Relaxed structures from a DFT study of Al on Si's site next to interstitial O in Si (Fd-3m)

They can include metastable forms, forms that only their symmetry keeps from distorting, and reference structures, such as a clean host or a free molecule. Many lattices were held, and may come from another functional. Learned potentials proposed many of the starting structures, and made any amorphous part.

A supercell with the defect (1 Al, 1 O and 63 Si atoms, charge -1), relaxed in r2SCAN:
65
Lattice="10.8884 0 0 0 0 10.8885 0 -10.8885 0" pbc="T T T"
Si 0.67 -10.198 0.698
Si 3.388 -7.473 0.694
Si 8.848 -7.482 0.664
Si 0.681 -4.76 0.661
Si 6.114 -4.76 0.684
Si 8.843 -2.031 0.684
Si 6.178 -10.156 0.765
Si 3.324 -2.089 0.787
Si 2.036 -6.106 2.048
Si 7.481 -6.133 2.031
Si 10.22 -3.396 2.03
Si 4.769 -8.829 2.059
Si 10.193 -8.841 2.05
Si 4.75 -3.414 2.065
Si 2.012 -0.684 2.081
Si 7.505 -0.674 2.07
Si 3.408 -10.214 3.412
Si 8.848 -10.208 3.43
Si 0.685 -7.491 3.407
Si 6.115 -7.49 3.404
Si 3.4 -4.763 3.423
Si 8.862 -4.778 3.38
Si 6.13 -2.052 3.408
Si 0.672 -2.035 3.413
Si 4.747 -6.165 4.731
Si 7.508 -3.424 4.742
Si 10.238 -0.67 4.744
Si 2.05 -8.853 4.774
Si 7.465 -8.855 4.78
Si 10.214 -6.13 4.766
Si 2.05 -3.378 4.778
Si 4.775 -0.69 4.772
Si 6.154 -4.867 6.039
Si 0.693 -10.232 6.131
Si 3.422 -7.503 6.134
Si 8.852 -7.507 6.127
Si 0.701 -4.773 6.126
Si 8.93 -2.071 6.054
Si 6.13 -10.238 6.157
Si 3.434 -2.048 6.159
Si 4.816 -3.54 7.369
Si 7.621 -0.714 7.384
Si 4.745 -8.864 7.514
Si 10.216 -8.857 7.488
Si 7.491 -6.153 7.486
Si 2.057 -6.129 7.491
Si 10.233 -3.411 7.484
Si 2.059 -0.664 7.51
Si 6.31 -2.227 8.565
Si 8.854 -10.226 8.847
Si 0.606 -7.412 8.844
Si 3.426 -4.762 8.844
Si 8.826 -4.749 8.837
Si 3.223 -10.034 8.861
Si 6.121 -7.504 8.858
Si 0.695 -2.042 8.855
O 5.193 -1.206 9.076
Si 7.493 -8.856 10.217
Si 1.922 -8.725 10.225
Si 4.765 -6.131 10.212
Si 10.167 -6.079 10.208
Si 2.056 -3.401 10.218
Si 7.488 -3.4 10.207
Si 10.22 -0.681 10.212
Al 4.499 -0.431 10.419

A supercell with the defect (1 Al, 1 O and 63 Si atoms, charge -1), relaxed in HSE06:
65
Lattice="10.8884 0 0 0 0 10.8885 0 -10.8885 0" pbc="T T T"
Si 0.671 -10.198 0.697
Si 3.389 -7.474 0.693
Si 8.849 -7.482 0.665
Si 0.68 -4.76 0.662
Si 6.115 -4.761 0.685
Si 8.844 -2.031 0.683
Si 6.178 -10.152 0.767
Si 3.321 -2.09 0.791
Si 10.194 -8.841 2.049
Si 2.037 -6.106 2.047
Si 7.481 -6.133 2.032
Si 10.22 -3.394 2.029
Si 4.769 -8.827 2.061
Si 4.751 -3.415 2.067
Si 2.01 -0.684 2.082
Si 7.506 -0.672 2.07
Si 3.407 -10.214 3.412
Si 8.849 -10.208 3.43
Si 0.686 -7.491 3.407
Si 6.116 -7.49 3.405
Si 3.399 -4.764 3.424
Si 8.861 -4.777 3.38
Si 6.13 -2.051 3.407
Si 0.67 -2.034 3.415
Si 4.747 -6.165 4.732
Si 7.508 -3.422 4.741
Si 10.238 -0.67 4.745
Si 2.049 -8.852 4.774
Si 7.466 -8.855 4.779
Si 10.214 -6.129 4.765
Si 2.05 -3.378 4.777
Si 4.775 -0.688 4.771
Si 6.154 -4.866 6.038
Si 0.693 -10.231 6.131
Si 3.421 -7.503 6.134
Si 8.853 -7.507 6.126
Si 0.701 -4.772 6.126
Si 8.929 -2.07 6.055
Si 6.13 -10.237 6.156
Si 3.433 -2.048 6.157
Si 4.814 -3.54 7.368
Si 7.618 -0.714 7.386
Si 4.746 -8.863 7.512
Si 10.217 -8.857 7.488
Si 7.491 -6.152 7.484
Si 2.057 -6.129 7.491
Si 10.234 -3.409 7.483
Si 2.059 -0.663 7.508
Si 6.307 -2.231 8.566
Si 8.854 -10.225 8.847
Si 0.606 -7.413 8.844
Si 3.424 -4.763 8.844
Si 8.828 -4.751 8.836
Si 3.227 -10.037 8.861
Si 6.121 -7.504 8.857
Si 0.696 -2.042 8.855
O 5.187 -1.223 9.082
Si 7.495 -8.854 10.217
Si 1.924 -8.725 10.222
Si 4.766 -6.13 10.211
Si 10.168 -6.079 10.208
Si 2.055 -3.402 10.219
Si 7.491 -3.403 10.206
Si 10.22 -0.679 10.212
Al 4.5 -0.434 10.421

A supercell with the defect (1 Al, 1 O and 63 Si atoms, charge -1), relaxed in PBEsol:
65
Lattice="10.8884 0 0 0 0 10.8885 0 -10.8885 0" pbc="T T T"
Si 0.677 -10.202 0.702
Si 6.193 -10.176 0.749
Si 3.39 -7.477 0.697
Si 8.855 -7.482 0.665
Si 0.684 -4.763 0.661
Si 6.117 -4.767 0.692
Si 8.848 -2.03 0.69
Si 3.335 -2.101 0.787
Si 4.774 -8.848 2.043
Si 7.487 -6.139 2.034
Si 10.225 -3.4 2.029
Si 10.197 -8.844 2.052
Si 2.038 -6.107 2.051
Si 4.755 -3.423 2.074
Si 2.023 -0.688 2.079
Si 7.515 -0.676 2.079
Si 3.415 -10.218 3.413
Si 8.846 -10.199 3.439
Si 0.688 -7.493 3.41
Si 6.111 -7.499 3.394
Si 3.392 -4.759 3.43
Si 8.865 -4.779 3.382
Si 6.133 -2.054 3.41
Si 0.672 -2.033 3.41
Si 4.742 -6.172 4.723
Si 7.511 -3.424 4.745
Si 10.241 -0.665 4.743
Si 2.055 -8.855 4.774
Si 7.458 -8.85 4.786
Si 10.216 -6.132 4.769
Si 2.046 -3.37 4.784
Si 4.779 -0.693 4.776
Si 6.158 -4.879 6.03
Si 0.703 -10.238 6.132
Si 3.427 -7.509 6.137
Si 8.854 -7.507 6.13
Si 0.703 -4.775 6.13
Si 8.937 -2.073 6.054
Si 6.133 -10.241 6.162
Si 3.438 -2.05 6.166
Si 4.815 -3.555 7.364
Si 7.632 -0.71 7.388
Si 4.749 -8.869 7.517
Si 10.223 -8.86 7.484
Si 7.492 -6.151 7.491
Si 2.063 -6.132 7.492
Si 10.234 -3.413 7.489
Si 2.066 -0.666 7.516
Si 6.291 -2.213 8.555
Si 8.864 -10.222 8.85
Si 0.59 -7.396 8.839
Si 3.427 -4.767 8.849
Si 8.802 -4.723 8.843
Si 3.209 -10.015 8.863
Si 6.122 -7.505 8.86
Si 0.698 -2.043 8.857
O 5.124 -1.179 8.991
Si 7.502 -8.853 10.215
Si 1.903 -8.706 10.231
Si 4.767 -6.134 10.216
Si 10.151 -6.06 10.206
Si 2.058 -3.405 10.219
Si 7.46 -3.372 10.22
Si 10.224 -0.682 10.216
Al 4.494 -0.435 10.409

A supercell with the defect (1 Al, 1 O and 63 Si atoms, charge -1), relaxed in RPBE:
65
Lattice="10.8884 0 0 0 0 10.8885 0 -10.8885 0" pbc="T T T"
Si 0.674 -10.201 0.7
Si 3.39 -7.475 0.695
Si 8.852 -7.482 0.664
Si 0.683 -4.761 0.661
Si 6.116 -4.763 0.688
Si 8.846 -2.031 0.687
Si 6.187 -10.164 0.76
Si 3.329 -2.097 0.789
Si 2.037 -6.107 2.05
Si 7.484 -6.136 2.032
Si 10.223 -3.398 2.029
Si 4.771 -8.838 2.052
Si 10.195 -8.843 2.051
Si 4.754 -3.419 2.071
Si 2.017 -0.686 2.08
Si 7.51 -0.676 2.076
Si 3.412 -10.216 3.412
Si 8.847 -10.203 3.434
Si 0.687 -7.492 3.408
Si 6.114 -7.494 3.399
Si 3.395 -4.761 3.427
Si 8.864 -4.779 3.381
Si 6.132 -2.053 3.41
Si 0.672 -2.035 3.412
Si 4.743 -6.169 4.727
Si 7.51 -3.425 4.743
Si 10.24 -0.668 4.743
Si 2.052 -8.855 4.774
Si 7.461 -8.853 4.783
Si 10.215 -6.132 4.768
Si 2.048 -3.374 4.781
Si 4.777 -0.691 4.774
Si 6.157 -4.874 6.034
Si 0.698 -10.235 6.131
Si 3.424 -7.506 6.135
Si 8.854 -7.507 6.128
Si 0.702 -4.774 6.127
Si 8.935 -2.074 6.053
Si 6.132 -10.239 6.159
Si 3.436 -2.049 6.162
Si 4.815 -3.549 7.366
Si 7.628 -0.712 7.385
Si 4.748 -8.866 7.515
Si 10.22 -8.859 7.486
Si 7.492 -6.153 7.488
Si 2.061 -6.131 7.49
Si 10.234 -3.413 7.487
Si 2.062 -0.665 7.513
Si 6.303 -2.223 8.56
Si 8.859 -10.224 8.848
Si 0.598 -7.403 8.84
Si 3.427 -4.765 8.845
Si 8.815 -4.737 8.84
Si 3.214 -10.021 8.861
Si 6.122 -7.505 8.859
Si 0.697 -2.043 8.856
O 5.149 -1.189 9.026
Si 7.498 -8.855 10.216
Si 1.911 -8.714 10.229
Si 4.766 -6.133 10.214
Si 10.159 -6.07 10.207
Si 2.058 -3.404 10.218
Si 7.476 -3.388 10.215
Si 10.223 -0.682 10.214
Al 4.49 -0.425 10.424
